Relaxed structures from a DFT study of Cl at the (10-13)[1-210] symmetric tilt grain boundary in hcp Ru

They can include metastable forms and reference structures, such as a clean host or a free molecule. Learned potentials proposed many of the starting structures, and made any amorphous part.

A periodic cell (ClRu131), relaxed in r2SCAN with the first 18 atoms held:
132
Lattice="8.1123 0 0 4.0562 8.2173 0 0 0 26.9493" pbc="T T T"
Ru 2.028 3.546 0
Ru 4.732 3.546 0
Ru 7.436 3.546 0
Ru 4.732 7.315 0
Ru 7.436 7.315 0
Ru 10.14 7.315 0
Ru 2.028 1.068 1.256
Ru 4.732 1.068 1.256
Ru 7.436 1.068 1.256
Ru 3.38 5.482 1.331
Ru 6.084 5.482 1.331
Ru 8.788 5.482 1.331
Ru 3.38 5.482 25.618
Ru 6.084 5.482 25.618
Ru 8.788 5.482 25.618
Ru 2.028 1.068 25.694
Ru 4.732 1.068 25.694
Ru 7.436 1.068 25.694
Ru 3.378 3.083 2.32
Ru 6.082 3.079 2.323
Ru 8.787 3.08 2.323
Ru 4.731 7.54 2.618
Ru 7.436 7.54 2.617
Ru 10.141 7.54 2.618
Ru 4.73 5.1 3.569
Ru 7.435 5.099 3.573
Ru 10.141 5.101 3.569
Ru 2.028 1.346 3.839
Ru 4.732 1.345 3.838
Ru 7.436 1.344 3.841
Ru 6.083 7.104 4.815
Ru 8.788 7.104 4.815
Ru 11.492 7.104 4.82
Ru 3.381 3.332 5.011
Ru 6.085 3.34 4.997
Ru 8.789 3.341 4.996
Ru 0.676 0.888 6.041
Ru 3.38 0.892 6.034
Ru 6.084 0.888 6.041
Ru 4.733 5.334 6.223
Ru 7.437 5.331 6.225
Ru 10.141 5.333 6.223
Ru 2.03 2.899 7.244
Ru 4.731 2.899 7.243
Ru 7.437 2.897 7.239
Ru 6.089 7.328 7.439
Ru 8.787 7.329 7.44
Ru 11.494 7.327 7.448
Ru 3.381 4.885 8.477
Ru 6.081 4.888 8.466
Ru 8.792 4.888 8.466
Ru 0.682 1.126 8.649
Ru 6.082 1.125 8.65
Ru 3.382 1.118 8.665
Ru 4.745 6.894 9.641
Ru 7.436 6.916 9.625
Ru 10.129 6.894 9.641
Ru 2.019 3.13 9.897
Ru 4.743 3.129 9.896
Ru 7.437 3.131 9.893
Ru 2.027 0.704 10.841
Ru 4.736 0.702 10.841
Ru 7.437 0.714 10.832
Ru 6.042 5.1 11.125
Ru 8.834 5.101 11.126
Ru 3.382 5.124 11.152
Ru 3.381 2.693 12.145
Ru 6.083 2.715 12.141
Ru 8.79 2.715 12.142
Ru 4.637 7.145 12.219
Ru 10.24 7.143 12.22
Cl 7.434 6.615 12.406
Ru 1.996 0.932 13.505
Ru 4.767 0.932 13.505
Ru 7.437 0.89 13.466
Ru 7.436 4.55 13.537
Ru 4.723 4.661 13.491
Ru 10.146 4.661 13.49
Ru 4.749 7.135 14.722
Ru 10.124 7.135 14.722
Ru 7.437 7.158 14.731
Ru 3.38 2.715 14.813
Ru 6.07 2.704 14.818
Ru 8.803 2.703 14.818
Ru 3.381 5.125 15.803
Ru 6.076 5.117 15.811
Ru 8.799 5.116 15.811
Ru 2.028 0.666 16.093
Ru 4.733 0.667 16.093
Ru 7.437 0.663 16.1
Ru 7.437 3.102 17.048
Ru 2.029 3.111 17.065
Ru 4.732 3.111 17.065
Ru 4.729 6.868 17.316
Ru 7.437 6.862 17.288
Ru 10.143 6.868 17.316
Ru 0.68 1.106 18.297
Ru 3.381 1.11 18.301
Ru 6.081 1.107 18.297
Ru 3.38 4.875 18.483
Ru 6.086 4.869 18.477
Ru 8.786 4.87 18.477
Ru 6.088 7.316 19.504
Ru 8.786 7.316 19.504
Ru 11.494 7.317 19.509
Ru 2.027 2.883 19.707
Ru 4.733 2.884 19.707
Ru 7.436 2.883 19.71
Ru 4.733 5.324 20.725
Ru 7.436 5.32 20.721
Ru 10.139 5.324 20.725
Ru 0.675 0.884 20.919
Ru 3.38 0.882 20.92
Ru 6.084 0.884 20.92
Ru 3.381 3.331 21.951
Ru 6.084 3.331 21.95
Ru 8.79 3.331 21.95
Ru 6.084 7.096 22.129
Ru 8.788 7.096 22.129
Ru 11.492 7.096 22.132
Ru 2.028 1.336 23.11
Ru 4.732 1.337 23.11
Ru 7.436 1.337 23.11
Ru 4.732 5.093 23.376
Ru 7.436 5.093 23.376
Ru 10.139 5.093 23.376
Ru 4.732 7.535 24.333
Ru 7.436 7.535 24.33
Ru 10.14 7.535 24.333
Ru 3.378 3.078 24.627
Ru 6.082 3.079 24.628
Ru 8.786 3.079 24.628

A periodic cell (ClRu131), relaxed in r2SCAN with the first 18 atoms held:
132
Lattice="8.1123 0 0 4.0562 8.2173 0 0 0 26.9493" pbc="T T T"
Ru 2.028 3.546 0
Ru 4.732 3.546 0
Ru 7.436 3.546 0
Ru 4.732 7.315 0
Ru 7.436 7.315 0
Ru 10.14 7.315 0
Ru 2.028 1.068 1.256
Ru 4.732 1.068 1.256
Ru 7.436 1.068 1.256
Ru 3.38 5.482 1.331
Ru 6.084 5.482 1.331
Ru 8.788 5.482 1.331
Ru 3.38 5.482 25.618
Ru 6.084 5.482 25.618
Ru 8.788 5.482 25.618
Ru 2.028 1.068 25.694
Ru 4.732 1.068 25.694
Ru 7.436 1.068 25.694
Ru 3.378 3.077 2.32
Ru 6.082 3.079 2.319
Ru 8.786 3.079 2.319
Ru 4.732 7.537 2.613
Ru 7.436 7.536 2.614
Ru 10.14 7.537 2.613
Ru 4.731 5.097 3.569
Ru 7.435 5.097 3.569
Ru 10.138 5.097 3.569
Ru 2.029 1.342 3.833
Ru 4.731 1.342 3.832
Ru 7.436 1.341 3.835
Ru 6.083 7.101 4.809
Ru 8.786 7.103 4.808
Ru 11.491 7.104 4.806
Ru 3.379 3.336 4.989
Ru 6.085 3.336 4.991
Ru 8.789 3.336 4.992
Ru 0.676 0.891 6.021
Ru 3.38 0.883 6.026
Ru 6.082 0.89 6.021
Ru 4.73 5.327 6.212
Ru 7.437 5.323 6.221
Ru 10.141 5.327 6.213
Ru 2.028 2.89 7.233
Ru 4.732 2.889 7.233
Ru 7.435 2.887 7.235
Ru 6.083 7.326 7.427
Ru 8.789 7.324 7.428
Ru 11.492 7.325 7.427
Ru 6.082 4.878 8.45
Ru 3.382 4.883 8.455
Ru 8.791 4.875 8.457
Ru 0.675 1.116 8.64
Ru 3.383 1.11 8.645
Ru 6.087 1.114 8.643
Ru 4.731 6.885 9.616
Ru 7.433 6.87 9.617
Ru 10.142 6.882 9.616
Ru 2.034 3.123 9.874
Ru 4.733 3.119 9.877
Ru 7.435 3.105 9.901
Ru 4.754 0.711 10.849
Ru 7.44 0.67 10.848
Ru 2.011 0.71 10.85
Ru 3.388 5.131 11.141
Ru 6.061 5.142 11.061
Ru 8.8 5.125 11.062
Ru 3.379 2.718 12.129
Ru 6.08 2.709 12.121
Ru 8.805 2.661 12.1
Ru 7.434 7.193 12.148
Ru 4.748 7.112 12.221
Ru 10.159 7.151 12.206
Ru 2.049 0.86 13.475
Ru 4.747 0.875 13.475
Ru 7.429 0.899 13.475
Ru 4.673 4.655 13.476
Ru 10.202 4.653 13.476
Cl 7.833 5.222 13.467
Ru 4.748 7.113 14.729
Ru 10.158 7.15 14.744
Ru 3.38 2.716 14.823
Ru 6.082 2.708 14.829
Ru 7.435 7.189 14.8
Ru 8.806 2.661 14.851
Ru 3.387 5.13 15.81
Ru 6.061 5.141 15.889
Ru 8.799 5.124 15.891
Ru 2.012 0.708 16.099
Ru 4.754 0.709 16.102
Ru 7.441 0.669 16.102
Ru 7.435 3.104 17.049
Ru 2.034 3.121 17.076
Ru 4.733 3.119 17.073
Ru 4.731 6.883 17.333
Ru 7.433 6.868 17.332
Ru 10.143 6.881 17.334
Ru 0.674 1.114 18.31
Ru 3.382 1.108 18.305
Ru 6.087 1.113 18.308
Ru 3.382 4.881 18.495
Ru 6.081 4.877 18.5
Ru 8.792 4.874 18.494
Ru 6.083 7.325 19.523
Ru 8.789 7.323 19.521
Ru 11.492 7.325 19.522
Ru 2.029 2.888 19.716
Ru 4.733 2.888 19.717
Ru 7.435 2.886 19.716
Ru 4.73 5.327 20.738
Ru 7.437 5.323 20.729
Ru 10.141 5.326 20.736
Ru 0.677 0.89 20.93
Ru 3.381 0.881 20.924
Ru 6.082 0.889 20.93
Ru 3.38 3.337 21.96
Ru 6.085 3.336 21.958
Ru 8.789 3.336 21.957
Ru 6.084 7.101 22.141
Ru 8.788 7.101 22.142
Ru 11.492 7.103 22.143
Ru 2.029 1.342 23.117
Ru 4.732 1.343 23.119
Ru 7.436 1.342 23.115
Ru 4.732 5.097 23.381
Ru 7.436 5.097 23.381
Ru 10.139 5.097 23.381
Ru 4.732 7.537 24.336
Ru 7.436 7.536 24.335
Ru 10.14 7.537 24.336
Ru 3.378 3.077 24.629
Ru 6.082 3.079 24.631
Ru 8.787 3.08 24.631

A periodic cell (ClRu131), relaxed in r2SCAN with the first 18 atoms held:
132
Lattice="8.1123 0 0 4.0562 8.2173 0 0 0 26.9493" pbc="T T T"
Ru 2.028 3.546 0
Ru 4.732 3.546 0
Ru 7.436 3.546 0
Ru 4.732 7.315 0
Ru 7.436 7.315 0
Ru 10.14 7.315 0
Ru 2.028 1.068 1.256
Ru 4.732 1.068 1.256
Ru 7.436 1.068 1.256
Ru 3.38 5.482 1.331
Ru 6.084 5.482 1.331
Ru 8.788 5.482 1.331
Ru 3.38 5.482 25.618
Ru 6.084 5.482 25.618
Ru 8.788 5.482 25.618
Ru 2.028 1.068 25.694
Ru 4.732 1.068 25.694
Ru 7.436 1.068 25.694
Ru 3.379 3.083 2.313
Ru 6.082 3.083 2.313
Ru 8.787 3.081 2.318
Ru 4.732 7.54 2.617
Ru 7.437 7.542 2.614
Ru 10.14 7.542 2.614
Ru 4.731 5.101 3.572
Ru 7.435 5.1 3.569
Ru 10.141 5.1 3.569
Ru 2.029 1.348 3.831
Ru 4.733 1.337 3.841
Ru 7.436 1.348 3.831
Ru 6.084 7.103 4.819
Ru 8.787 7.106 4.815
Ru 11.492 7.104 4.819
Ru 3.381 3.343 4.989
Ru 6.084 3.344 4.989
Ru 8.788 3.344 4.99
Ru 0.676 0.9 6.016
Ru 3.381 0.903 6.024
Ru 6.084 0.902 6.024
Ru 4.733 5.332 6.223
Ru 7.437 5.336 6.215
Ru 10.142 5.337 6.216
Ru 2.026 2.899 7.228
Ru 4.733 2.896 7.238
Ru 7.439 2.899 7.227
Ru 6.085 7.333 7.432
Ru 8.789 7.33 7.439
Ru 11.494 7.331 7.432
Ru 8.789 4.916 8.45
Ru 3.371 4.889 8.467
Ru 6.094 4.89 8.467
Ru 0.677 1.129 8.642
Ru 3.368 1.139 8.648
Ru 6.099 1.138 8.648
Ru 4.733 6.891 9.613
Ru 7.425 6.895 9.582
Ru 10.152 6.894 9.582
Ru 2.036 3.115 9.871
Ru 4.734 3.115 9.888
Ru 7.431 3.114 9.872
Ru 2.02 0.707 10.845
Ru 4.733 0.67 10.843
Ru 7.445 0.706 10.845
Ru 3.464 5.12 11.142
Ru 6.004 5.121 11.141
Cl 8.787 5.286 11.85
Ru 3.375 2.72 12.136
Ru 6.088 2.721 12.136
Ru 8.789 2.686 12.156
Ru 4.734 7.154 12.198
Ru 7.371 7.185 12.197
Ru 10.208 7.186 12.198
Ru 2.04 0.86 13.475
Ru 4.734 0.863 13.481
Ru 7.427 0.859 13.475
Ru 4.731 4.643 13.504
Ru 7.361 4.638 13.598
Ru 10.215 4.637 13.597
Ru 4.731 7.13 14.734
Ru 3.39 2.703 14.827
Ru 6.075 2.704 14.828
Ru 8.789 2.713 14.827
Ru 7.434 7.132 14.751
Ru 10.143 7.132 14.752
Ru 3.39 5.117 15.835
Ru 6.077 5.118 15.836
Ru 8.789 5.122 15.843
Ru 2.027 0.663 16.102
Ru 4.732 0.658 16.112
Ru 7.437 0.663 16.103
Ru 2.029 3.099 17.066
Ru 4.732 3.1 17.072
Ru 7.436 3.099 17.065
Ru 4.732 6.869 17.326
Ru 7.433 6.859 17.33
Ru 10.144 6.86 17.331
Ru 0.676 1.105 18.308
Ru 3.379 1.099 18.307
Ru 6.086 1.099 18.308
Ru 3.38 4.865 18.495
Ru 6.082 4.865 18.495
Ru 8.788 4.863 18.492
Ru 6.084 7.313 19.52
Ru 8.789 7.313 19.52
Ru 11.494 7.312 19.52
Ru 2.028 2.876 19.714
Ru 4.732 2.875 19.716
Ru 7.436 2.877 19.714
Ru 4.732 5.318 20.732
Ru 7.437 5.319 20.734
Ru 10.139 5.319 20.734
Ru 0.675 0.881 20.928
Ru 3.379 0.88 20.929
Ru 6.084 0.88 20.929
Ru 3.38 3.329 21.957
Ru 6.085 3.329 21.957
Ru 8.789 3.33 21.956
Ru 6.083 7.093 22.14
Ru 8.788 7.094 22.139
Ru 11.492 7.094 22.14
Ru 2.028 1.335 23.115
Ru 4.732 1.336 23.116
Ru 7.436 1.335 23.115
Ru 4.732 5.09 23.38
Ru 7.436 5.091 23.381
Ru 10.14 5.091 23.381
Ru 4.732 7.533 24.336
Ru 7.436 7.534 24.335
Ru 10.14 7.534 24.335
Ru 3.378 3.077 24.63
Ru 6.082 3.077 24.63
Ru 8.787 3.077 24.631

A periodic cell (ClRu131), relaxed in r2SCAN with the first 18 atoms held:
132
Lattice="8.1123 0 0 4.0562 8.2173 0 0 0 26.9493" pbc="T T T"
Ru 2.028 3.546 0
Ru 4.732 3.546 0
Ru 7.436 3.546 0
Ru 4.732 7.315 0
Ru 7.436 7.315 0
Ru 10.14 7.315 0
Ru 2.028 1.068 1.256
Ru 4.732 1.068 1.256
Ru 7.436 1.068 1.256
Ru 3.38 5.482 1.331
Ru 6.084 5.482 1.331
Ru 8.788 5.482 1.331
Ru 3.38 5.482 25.618
Ru 6.084 5.482 25.618
Ru 8.788 5.482 25.618
Ru 2.028 1.068 25.694
Ru 4.732 1.068 25.694
Ru 7.436 1.068 25.694
Ru 3.377 3.08 2.318
Ru 6.084 3.079 2.318
Ru 8.786 3.079 2.32
Ru 4.732 7.537 2.613
Ru 7.437 7.537 2.612
Ru 10.14 7.537 2.612
Ru 4.732 5.096 3.566
Ru 7.437 5.098 3.566
Ru 10.138 5.098 3.566
Ru 2.028 1.339 3.834
Ru 4.732 1.343 3.827
Ru 7.437 1.339 3.834
Ru 6.084 7.101 4.805
Ru 8.788 7.094 4.814
Ru 11.49 7.101 4.805
Ru 3.381 3.334 4.987
Ru 6.085 3.335 4.987
Ru 8.789 3.328 5
Ru 0.675 0.884 6.025
Ru 3.38 0.887 6.016
Ru 6.084 0.887 6.016
Ru 4.733 5.327 6.21
Ru 7.438 5.325 6.217
Ru 10.141 5.325 6.216
Ru 2.03 2.886 7.229
Ru 4.733 2.886 7.233
Ru 7.435 2.886 7.23
Ru 6.086 7.316 7.428
Ru 8.789 7.318 7.427
Ru 11.493 7.316 7.428
Ru 3.38 4.883 8.447
Ru 6.085 4.883 8.447
Ru 8.789 4.862 8.464
Ru 0.678 1.117 8.648
Ru 3.384 1.109 8.634
Ru 6.084 1.11 8.634
Ru 4.733 6.865 9.616
Ru 7.425 6.889 9.622
Ru 10.153 6.888 9.621
Ru 2.034 3.11 9.846
Ru 7.433 3.11 9.848
Ru 4.733 3.126 9.865
Ru 2.035 0.665 10.828
Ru 4.733 0.694 10.842
Ru 7.432 0.665 10.828
Ru 8.791 5.165 11.045
Ru 3.38 5.116 11.128
Ru 6.088 5.115 11.128
Ru 3.439 2.712 12.125
Ru 6.025 2.711 12.126
Ru 7.433 7.146 12.197
Ru 10.147 7.146 12.198
Ru 4.734 7.16 12.188
Cl 8.792 3.258 12.572
Ru 2.085 0.786 13.505
Ru 4.734 0.835 13.486
Ru 7.384 0.786 13.505
Ru 4.731 4.665 13.483
Ru 7.329 4.792 13.536
Ru 10.246 4.793 13.535
Ru 3.384 2.709 14.81
Ru 6.081 2.709 14.811
Ru 4.733 7.17 14.759
Ru 7.414 7.168 14.755
Ru 10.166 7.169 14.754
Ru 8.788 2.694 14.875
Ru 3.383 5.121 15.834
Ru 6.084 5.12 15.835
Ru 8.79 5.132 15.858
Ru 2.026 0.694 16.113
Ru 4.733 0.693 16.123
Ru 7.44 0.694 16.113
Ru 2.033 3.121 17.065
Ru 4.733 3.122 17.066
Ru 7.433 3.123 17.066
Ru 4.732 6.871 17.33
Ru 7.44 6.872 17.33
Ru 10.138 6.872 17.33
Ru 0.677 1.116 18.321
Ru 3.381 1.114 18.312
Ru 6.085 1.114 18.312
Ru 3.383 4.88 18.503
Ru 6.081 4.881 18.504
Ru 8.788 4.88 18.505
Ru 6.083 7.325 19.521
Ru 8.789 7.325 19.525
Ru 11.494 7.324 19.52
Ru 2.027 2.887 19.717
Ru 4.732 2.891 19.718
Ru 7.437 2.887 19.717
Ru 4.733 5.328 20.735
Ru 7.437 5.327 20.736
Ru 10.14 5.327 20.735
Ru 0.675 0.89 20.931
Ru 3.38 0.888 20.929
Ru 6.083 0.888 20.93
Ru 3.38 3.335 21.957
Ru 6.085 3.335 21.957
Ru 8.788 3.336 21.961
Ru 6.084 7.101 22.142
Ru 8.788 7.101 22.141
Ru 11.492 7.101 22.142
Ru 2.029 1.341 23.117
Ru 4.732 1.343 23.119
Ru 7.436 1.341 23.117
Ru 4.731 5.097 23.382
Ru 7.435 5.096 23.381
Ru 10.14 5.096 23.381
Ru 4.732 7.537 24.337
Ru 7.436 7.537 24.336
Ru 10.14 7.536 24.336
Ru 3.379 3.08 24.632
Ru 6.083 3.079 24.632
Ru 8.787 3.078 24.631

A periodic cell (ClRu131), relaxed in r2SCAN with the first 18 atoms held:
132
Lattice="8.1123 0 0 4.0562 8.2173 0 0 0 26.9493" pbc="T T T"
Ru 2.028 3.546 0
Ru 4.732 3.546 0
Ru 7.436 3.546 0
Ru 4.732 7.315 0
Ru 7.436 7.315 0
Ru 10.14 7.315 0
Ru 2.028 1.068 1.256
Ru 4.732 1.068 1.256
Ru 7.436 1.068 1.256
Ru 3.38 5.482 1.331
Ru 6.084 5.482 1.331
Ru 8.788 5.482 1.331
Ru 3.38 5.482 25.618
Ru 6.084 5.482 25.618
Ru 8.788 5.482 25.618
Ru 2.028 1.068 25.694
Ru 4.732 1.068 25.694
Ru 7.436 1.068 25.694
Ru 3.378 3.08 2.321
Ru 6.082 3.079 2.321
Ru 8.787 3.079 2.321
Ru 4.733 7.537 2.617
Ru 7.436 7.537 2.617
Ru 10.141 7.537 2.615
Ru 4.732 5.097 3.571
Ru 7.436 5.097 3.571
Ru 10.14 5.097 3.574
Ru 2.029 1.339 3.839
Ru 4.733 1.34 3.839
Ru 7.437 1.34 3.839
Ru 6.084 7.099 4.815
Ru 8.789 7.101 4.814
Ru 11.491 7.101 4.814
Ru 3.38 3.335 4.998
Ru 6.085 3.337 4.994
Ru 8.79 3.336 4.998
Ru 0.676 0.889 6.031
Ru 3.38 0.889 6.031
Ru 6.084 0.889 6.035
Ru 4.734 5.326 6.226
Ru 7.438 5.326 6.227
Ru 10.142 5.328 6.224
Ru 2.029 2.889 7.24
Ru 4.736 2.887 7.236
Ru 7.436 2.887 7.236
Ru 6.086 7.327 7.434
Ru 8.787 7.322 7.439
Ru 11.497 7.323 7.439
Ru 3.38 4.88 8.466
Ru 6.085 4.878 8.472
Ru 8.79 4.88 8.466
Ru 0.68 1.119 8.655
Ru 3.381 1.119 8.655
Ru 6.087 1.116 8.655
Ru 4.735 6.886 9.634
Ru 7.436 6.886 9.634
Ru 10.142 6.886 9.626
Ru 2.03 3.114 9.88
Ru 4.734 3.123 9.882
Ru 7.437 3.123 9.882
Ru 2.03 0.621 10.86
Ru 4.731 0.681 10.859
Ru 7.441 0.682 10.86
Ru 3.397 5.157 11.137
Ru 6.086 5.16 11.144
Ru 8.777 5.156 11.138
Ru 6.085 2.744 12.135
Ru 3.45 2.799 12.125
Ru 8.72 2.798 12.127
Ru 10.144 7.15 12.207
Ru 4.679 7.086 12.258
Ru 7.498 7.084 12.257
Cl 2.032 1.283 13.105
Ru 4.848 0.874 13.484
Ru 7.323 0.876 13.485
Ru 4.731 4.662 13.48
Ru 7.433 4.663 13.479
Ru 10.139 4.667 13.502
Ru 4.713 7.124 14.708
Ru 7.454 7.124 14.708
Ru 6.083 2.746 14.823
Ru 10.139 7.157 14.752
Ru 3.394 2.771 14.863
Ru 8.773 2.772 14.863
Ru 3.395 5.155 15.807
Ru 6.085 5.153 15.809
Ru 8.774 5.156 15.808
Ru 2.027 0.679 16.087
Ru 4.714 0.686 16.091
Ru 7.453 0.686 16.091
Ru 2.027 3.111 17.059
Ru 4.733 3.126 17.064
Ru 7.434 3.127 17.063
Ru 4.734 6.886 17.321
Ru 7.432 6.887 17.321
Ru 10.14 6.878 17.32
Ru 0.678 1.121 18.297
Ru 3.377 1.122 18.297
Ru 6.084 1.116 18.288
Ru 3.378 4.887 18.483
Ru 6.083 4.886 18.488
Ru 8.788 4.887 18.484
Ru 6.084 7.331 19.514
Ru 8.787 7.329 19.512
Ru 11.495 7.329 19.513
Ru 2.027 2.891 19.71
Ru 4.732 2.885 19.703
Ru 7.436 2.886 19.703
Ru 4.731 5.329 20.727
Ru 7.437 5.329 20.727
Ru 10.14 5.325 20.717
Ru 0.675 0.893 20.921
Ru 3.379 0.893 20.921
Ru 6.083 0.891 20.915
Ru 3.38 3.34 21.953
Ru 6.084 3.339 21.953
Ru 8.789 3.34 21.954
Ru 6.084 7.101 22.135
Ru 8.789 7.104 22.137
Ru 11.491 7.104 22.137
Ru 2.028 1.342 23.112
Ru 4.732 1.343 23.11
Ru 7.436 1.343 23.11
Ru 4.731 5.098 23.376
Ru 7.436 5.099 23.376
Ru 10.14 5.099 23.378
Ru 4.732 7.538 24.333
Ru 7.436 7.538 24.333
Ru 10.14 7.537 24.331
Ru 3.378 3.08 24.628
Ru 6.082 3.079 24.627
Ru 8.786 3.08 24.628

A periodic cell (ClRu131), relaxed in r2SCAN with the first 18 atoms held:
132
Lattice="8.1123 0 0 4.0562 8.2173 0 0 0 26.9493" pbc="T T T"
Ru 2.028 3.546 0
Ru 4.732 3.546 0
Ru 7.436 3.546 0
Ru 4.732 7.315 0
Ru 7.436 7.315 0
Ru 10.14 7.315 0
Ru 2.028 1.068 1.256
Ru 4.732 1.068 1.256
Ru 7.436 1.068 1.256
Ru 3.38 5.482 1.331
Ru 6.084 5.482 1.331
Ru 8.788 5.482 1.331
Ru 3.38 5.482 25.618
Ru 6.084 5.482 25.618
Ru 8.788 5.482 25.618
Ru 2.028 1.068 25.694
Ru 4.732 1.068 25.694
Ru 7.436 1.068 25.694
Ru 3.379 3.078 2.318
Ru 6.083 3.079 2.322
Ru 8.786 3.078 2.318
Ru 4.731 7.538 2.613
Ru 7.437 7.538 2.613
Ru 10.141 7.53 2.62
Ru 4.733 5.092 3.576
Ru 7.435 5.092 3.576
Ru 10.14 5.096 3.57
Ru 2.028 1.339 3.832
Ru 4.734 1.342 3.831
Ru 7.435 1.342 3.831
Ru 6.084 7.098 4.809
Ru 8.791 7.1 4.814
Ru 11.488 7.1 4.814
Ru 3.381 3.334 4.991
Ru 6.085 3.335 4.997
Ru 8.788 3.334 4.99
Ru 0.674 0.888 6.01
Ru 3.381 0.887 6.01
Ru 6.084 0.889 6.029
Ru 4.729 5.323 6.218
Ru 7.439 5.323 6.218
Ru 10.141 5.312 6.239
Ru 2.029 2.897 7.208
Ru 4.723 2.89 7.244
Ru 7.447 2.89 7.244
Ru 6.085 7.328 7.436
Ru 8.777 7.329 7.442
Ru 11.505 7.329 7.441
Ru 3.377 4.89 8.435
Ru 8.792 4.893 8.435
Ru 6.085 4.893 8.451
Ru 0.649 1.077 8.608
Ru 3.411 1.076 8.607
Ru 6.086 1.115 8.653
Ru 4.729 6.877 9.634
Ru 7.438 6.877 9.634
Ru 10.14 6.853 9.633
Ru 4.804 3.135 9.884
Ru 7.366 3.136 9.885
Cl 2.023 2.866 10.395
Ru 2.03 0.611 10.857
Ru 4.73 0.693 10.854
Ru 7.441 0.693 10.854
Ru 6.085 5.135 11.15
Ru 3.404 5.2 11.188
Ru 8.766 5.199 11.187
Ru 6.083 2.736 12.166
Ru 3.443 2.756 12.217
Ru 8.723 2.757 12.221
Ru 4.715 7.136 12.227
Ru 7.456 7.136 12.227
Ru 10.142 7.165 12.222
Ru 2.028 0.901 13.503
Ru 4.728 0.893 13.497
Ru 7.44 0.892 13.498
Ru 4.74 4.679 13.508
Ru 7.423 4.68 13.508
Ru 10.139 4.693 13.493
Ru 10.14 7.144 14.745
Ru 4.73 7.152 14.746
Ru 7.438 7.153 14.746
Ru 3.381 2.733 14.832
Ru 6.084 2.731 14.834
Ru 8.787 2.732 14.832
Ru 3.38 5.135 15.819
Ru 6.085 5.135 15.815
Ru 8.79 5.134 15.818
Ru 2.028 0.68 16.109
Ru 4.734 0.681 16.111
Ru 7.434 0.681 16.111
Ru 2.029 3.123 17.071
Ru 4.732 3.12 17.066
Ru 7.437 3.12 17.066
Ru 4.733 6.875 17.327
Ru 7.435 6.875 17.327
Ru 10.14 6.878 17.331
Ru 0.677 1.117 18.308
Ru 3.38 1.116 18.308
Ru 6.084 1.117 18.308
Ru 3.38 4.882 18.492
Ru 6.083 4.883 18.492
Ru 8.787 4.882 18.492
Ru 6.085 7.327 19.518
Ru 8.789 7.327 19.518
Ru 11.493 7.326 19.518
Ru 2.028 2.89 19.715
Ru 4.732 2.89 19.714
Ru 7.436 2.891 19.714
Ru 4.732 5.329 20.733
Ru 7.436 5.328 20.732
Ru 10.14 5.328 20.732
Ru 0.674 0.891 20.927
Ru 3.38 0.891 20.927
Ru 6.083 0.891 20.928
Ru 3.381 3.336 21.957
Ru 6.085 3.337 21.957
Ru 8.788 3.336 21.956
Ru 6.083 7.101 22.138
Ru 8.788 7.101 22.138
Ru 11.492 7.101 22.137
Ru 2.028 1.341 23.114
Ru 4.732 1.341 23.116
Ru 7.436 1.341 23.116
Ru 4.731 5.097 23.38
Ru 7.436 5.097 23.38
Ru 10.139 5.096 23.379
Ru 4.732 7.537 24.335
Ru 7.436 7.537 24.334
Ru 10.14 7.537 24.336
Ru 3.378 3.08 24.631
Ru 6.083 3.08 24.63
Ru 8.787 3.079 24.631
